Relaxed crystal structures

Cu2WSe4 (I-42m), relaxed in optB86b-vdW:
{"group": "I-42m", "cell": {"a": 5.534, "c": 10.777}, "sites": [["Cu", "4c", 0, 0.5, 0], ["W", "2a", 0, 0, 0], ["Se", "8i", 0.2432, 0.2432, 0.133]]}

NaCuSe (P4/nmm), relaxed in optB86b-vdW:
{"group": "P4/nmm", "origin": 2, "cell": {"a": 4.06, "c": 6.835}, "sites": [["Cu", "2a", 0.75, 0.25, 0], ["Na", "2c", 0.25, 0.25, 0.6625], ["Se", "2c", 0.25, 0.25, 0.2253]]}

KCuSe (P63/mmc), relaxed in optB86b-vdW:
{"group": "P6_3/mmc", "cell": {"a": 4.176, "c": 9.527}, "sites": [["K", "2a", 0, 0, 0], ["Cu", "2d", "1/3", "2/3", 0.75], ["Se", "2c", "1/3", "2/3", 0.25]]}

RbCuSe (P63/mmc), relaxed in optB86b-vdW:
{"group": "P6_3/mmc", "cell": {"a": 4.197, "c": 10.207}, "sites": [["Rb", "2a", 0, 0, 0], ["Cu", "2d", "1/3", "2/3", 0.75], ["Se", "2c", "1/3", "2/3", 0.25]]}

Cu2MoSe4 (I-42m), relaxed in optB86b-vdW:
{"group": "I-42m", "cell": {"a": 5.517, "c": 10.694}, "sites": [["Cu", "4c", 0, 0.5, 0], ["Mo", "2a", 0, 0, 0], ["Se", "8i", 0.2439, 0.2439, 0.1337]]}

BaCu2Se2 (I4/mmm), relaxed in optB86b-vdW:
{"group": "I4/mmm", "cell": {"a": 4.026, "c": 13.093}, "sites": [["Ba", "2a", 0, 0, 0], ["Cu", "4d", 0, 0.5, 0.25], ["Se", "4e", 0, 0, 0.3648]]}

CsCuSe (P63/mmc), relaxed in optB86b-vdW:
{"group": "P6_3/mmc", "cell": {"a": 4.217, "c": 10.943}, "sites": [["Cs", "2a", 0, 0, 0], ["Cu", "2d", "1/3", "2/3", 0.75], ["Se", "2c", "1/3", "2/3", 0.25]]}
